Orthorhombic BaCaZnAs2 from first principles

The starting structure is a guess, made by putting other elements into another crystal's structure, and relaxing or resizing it with learned potentials.

Structure relaxed by HSE06 in the program VASP. Relaxed separately: r2SCAN (VASP) and the machine-learned potential PET-MAD-S 1.6.

Computing times, on virtual CPUs of a shared Intel Xeon server
Method | k-points | One run
HSE06 (VASP) | 4×2×4 | not given
r2SCAN (VASP) | 6×4×6 | not given
GLLB-SC (GPAW) | 6×4×6 | 10 min on 2 CPUs
mBEEF (VASP) | 6×4×6 | not given
PET-MAD-S 1.6 | n/a | under 1 s on 1 CPU
One run is the wall time to compute the 10-atom cell from scratch, at fixed geometry with those k-points, plus any analysis of its bands, orbitals and charges, which differs between methods. Semilocal runs correct the energies, forces and stresses of HSE06 (VASP) for a coarse k-mesh, and a single run's time leaves them out.

The HSE06 k-mesh is coarse, which can put its gap about 0.05 eV off.

The crystal is orthorhombic (Cmc21). Its primitive cell in fractional coordinates:
a, b, c = 4.353, 7.13, 8.925 Å; α, β, γ = 90°, 75.88°, 90°
Ca 0.0237 0.794 0.9525
Ca 0.9763 0.294 0.0475
Zn 0.4107 0.6334 0.1787
Zn 0.5893 0.1334 0.8213
As 0.1586 0.0426 0.6828
As 0.8414 0.5426 0.3172
As 0.4441 0.0042 0.1118
As 0.5559 0.5042 0.8882
Ba 0.2013 0.4916 0.5973
Ba 0.7987 0.9916 0.4027

Property | Method and value
Band gap (eV) | HSE06 gives 1.13, r2SCAN gives 0.85
Formation energy (eV/atom) | HSE06 gives −1.146, r2SCAN gives −1.195, PET-MAD-S 1.6 gives −1.208
Volume per atom (Å³) | HSE06 gives 26.86, r2SCAN gives 26.78, PET-MAD-S 1.6 gives 26.60
Bulk modulus (GPa) | PET-MAD-S 1.6 gives 47
Harmonic-mean electron mass (m_e) | r2SCAN gives 0.310

In HSE06 the gap is indirect; the valence edge is mainly As p. PBEsol in the program VASP disagrees on the band gap, giving 0.45 eV. Local-orbital PBEsol in the program GPAW disagrees on the band gap, giving 0.47 eV.

At 0 K, PET-MAD-S 1.6 finds no imaginary vibration in a supercell of 20 atoms.